Relaxed structures from a DFT study of these cases:
- bulk wurtzite AlN; stress-free
- bulk CsCl-type RhAl; stress-free
- a shorted capacitor of wurtzite AlN (0001) between RhAl(110) electrodes; 8 cation planes thick, CsCl-type RhAl strained to fit the film, abrupt single-domain model

They can include metastable forms, forms that only their symmetry keeps from distorting, and reference structures, such as a clean host or a free molecule. Many lattices were held, and may come from another functional. Learned potentials proposed many of the starting structures, and made any amorphous part.

A periodic stack of film and electrode (110 Al, 80 N and 30 Rh atoms), relaxed in r2SCAN+rVV10 with its third lattice vector free:
220
Lattice="0 5.3705 0 -15.5034 0 0 0.5902 1.2074 30.5793" pbc="T T T"
Al -0.011 0.076 0.034
Al -9.3 5.314 -0.001
Al -4.585 2.62 0.083
Al -3.111 5.335 0.063
N -7.729 2.633 1.84
N -13.961 2.697 1.894
N -10.858 2.667 1.894
N -1.519 2.685 1.904
N -9.29 5.348 1.891
N -6.195 5.326 1.9
N -12.387 5.359 1.867
N -0.002 5.378 1.913
N -4.625 2.654 1.961
N -3.082 5.357 1.954
Al -9.283 3.544 2.446
Al -13.934 0.896 2.463
Al -10.843 0.876 2.471
Al -7.738 0.861 2.476
Al -4.648 0.857 2.512
Al -1.542 0.902 2.513
Al -6.197 3.539 2.483
Al -12.397 3.577 2.472
Al -3.074 3.563 2.515
Al 0.009 3.587 2.506
N -13.938 0.886 4.369
N -10.842 0.876 4.37
N -7.741 0.873 4.374
N -4.646 0.868 4.405
N -1.537 0.889 4.405
N -12.392 3.569 4.372
N -9.285 3.555 4.356
N -6.198 3.554 4.383
N -3.084 3.562 4.408
N 0.012 3.575 4.397
Al -13.938 2.674 4.967
Al -10.839 2.669 4.951
Al -7.745 2.661 4.967
Al -4.642 2.664 4.973
Al -1.534 2.676 4.991
Al -9.292 5.346 4.952
Al -6.197 5.344 4.974
Al -12.392 5.358 4.961
Al -3.087 5.355 4.983
Al 0.018 5.365 4.977
N -13.94 2.669 6.864
N -10.84 2.669 6.853
N -7.742 2.665 6.864
N -4.639 2.669 6.872
N -1.535 2.672 6.883
N -9.291 5.35 6.853
N -6.192 5.35 6.871
N -12.392 5.355 6.86
N -3.087 5.356 6.878
N 0.016 5.358 6.873
Al -10.84 0.878 7.44
Al -7.743 0.874 7.448
Al -12.39 3.564 7.445
Al -9.291 3.562 7.446
Al -13.939 0.881 7.455
Al -4.64 0.878 7.456
Al -1.536 0.88 7.462
Al -6.191 3.56 7.454
Al -3.089 3.566 7.46
Al 0.017 3.566 7.459
N -10.841 0.876 9.339
N -7.741 0.878 9.346
N -12.393 3.562 9.343
N -9.291 3.564 9.344
N -13.941 0.88 9.352
N -4.638 0.88 9.355
N -1.537 0.878 9.359
N -6.19 3.564 9.351
N -3.088 3.566 9.358
N 0.014 3.564 9.356
Al -13.941 2.668 9.944
Al -10.842 2.666 9.925
Al -7.74 2.668 9.933
Al -4.638 2.671 9.94
Al -1.537 2.669 9.943
Al -12.391 5.351 9.93
Al -9.291 5.354 9.931
Al -6.19 5.355 9.935
Al -3.087 5.355 9.947
Al 0.013 5.354 9.943
N -13.944 2.664 11.845
N -10.842 2.664 11.818
N -7.737 2.671 11.831
N -4.637 2.674 11.837
N -1.539 2.668 11.839
N -12.393 5.345 11.825
N -9.29 5.355 11.83
N -6.189 5.359 11.83
N -3.087 5.356 11.849
N 0.011 5.352 11.838
Al -13.939 0.867 12.423
Al -10.848 0.876 12.406
Al -7.738 0.881 12.414
Al -4.641 0.886 12.421
Al -1.532 0.881 12.433
Al -12.387 3.557 12.417
Al -9.295 3.56 12.403
Al -6.186 3.571 12.416
Al -3.085 3.562 12.431
Al 0.006 3.565 12.43
N -13.934 0.857 14.32
N -10.855 0.873 14.297
N -7.74 0.885 14.317
N -4.646 0.895 14.318
N -1.528 0.88 14.335
N -12.382 3.545 14.314
N -9.299 3.561 14.295
N -6.188 3.58 14.313
N -3.084 3.562 14.333
N 0 3.564 14.328
Al -10.831 2.65 14.907
Al -13.949 2.657 14.875
Al -7.743 2.688 14.876
Al -4.645 2.684 14.918
Al -1.538 2.663 14.941
Al -12.382 5.329 14.91
Al -9.308 5.355 14.859
Al -6.184 5.364 14.913
Al -3.094 5.365 14.891
Al 0.02 5.35 14.936
N -13.962 2.647 16.747
N -9.313 5.371 16.743
N -10.808 2.634 16.815
N -7.762 2.698 16.775
N -4.656 2.717 16.822
N -12.369 5.28 16.821
N -6.2 5.382 16.827
N -3.12 5.376 16.772
N -1.545 2.653 16.868
N 0.042 5.359 16.852
Al -7.788 0.905 17.285
Al -13.866 0.895 17.402
Al -12.405 3.448 17.378
Al -9.291 3.623 17.404
Al -3.088 3.609 17.398
Al -10.854 0.844 17.512
Al -1.56 0.824 17.462
Al -4.643 0.923 17.461
Al -6.228 3.581 17.47
Al 0.03 3.555 17.49
Rh -12.472 1.683 19.793
Rh -9.724 5.227 19.808
Rh -4.528 1.619 19.919
Al -9.794 2.519 19.946
Al -1.967 2.5 19.93
Rh -7.137 3.377 19.894
Rh -2.042 5.181 19.851
Rh -14.967 3.422 19.958
Al -12.36 4.363 19.968
Al -4.63 4.354 19.967
Al -14.998 6.067 19.967
Al -7.105 6.078 19.984
Al -11.068 6.118 21.819
Al -13.617 2.49 21.911
Al -5.878 2.533 21.888
Rh -11.058 3.422 21.942
Al -8.484 4.333 21.882
Al -0.773 4.312 21.883
Al -3.278 6.094 21.894
Rh -8.493 1.64 21.953
Rh -0.722 1.602 21.986
Rh -3.307 3.421 21.966
Rh -13.626 5.204 21.976
Rh -5.904 5.218 21.996
Rh -12.316 1.613 23.947
Rh -4.601 1.633 23.923
Rh -14.96 3.393 23.92
Rh -7.167 3.44 23.933
Rh -9.802 5.228 23.925
Rh -2.008 5.194 23.947
Al -9.781 2.536 23.975
Al -2.02 2.493 23.993
Al -12.329 4.303 23.979
Al -4.586 4.336 23.99
Al -14.931 6.05 23.997
Al -7.204 6.157 23.986
Al -13.683 2.509 25.878
Rh -3.305 3.421 25.911
Al -8.472 4.339 25.877
Rh -0.737 1.491 26.015
Rh -8.528 1.665 25.979
Al -5.832 2.584 25.964
Rh -11.053 3.422 26.011
Al -0.753 4.222 25.99
Rh -13.589 5.151 25.984
Rh -5.885 5.341 25.994
Al -3.314 6.109 25.976
Al -11.045 6.111 26.079
Rh -14.961 3.248 27.825
Rh -7.151 3.54 27.758
Rh -12.675 1.773 27.903
Rh -4.389 1.841 27.938
Rh -2.219 5.009 27.938
Rh -9.426 5.074 27.935
Al -9.978 2.353 28.105
Al -12.065 4.521 28.102
Al 0.54 5.689 28.075
Al -7.149 6.442 28.103
Al -1.793 2.316 28.19
Al -4.843 4.586 28.162
N -7.14 1.953 29.895
N -14.913 4.89 29.928
N -10.218 2.103 29.982
N -1.017 2.142 29.999
N -8.706 4.741 30.047
N -5.516 4.702 29.988
N -11.837 4.762 29.981
N -13.362 2.13 30.05
N -4.047 2.065 30.095
N -2.499 4.782 30.093
Al -11.807 1.21 30.528
Al -7.13 3.807 30.493
Al -13.39 3.917 30.573
Al -10.262 3.883 30.575
Al -0.94 3.942 30.568
Al -5.561 6.507 30.574
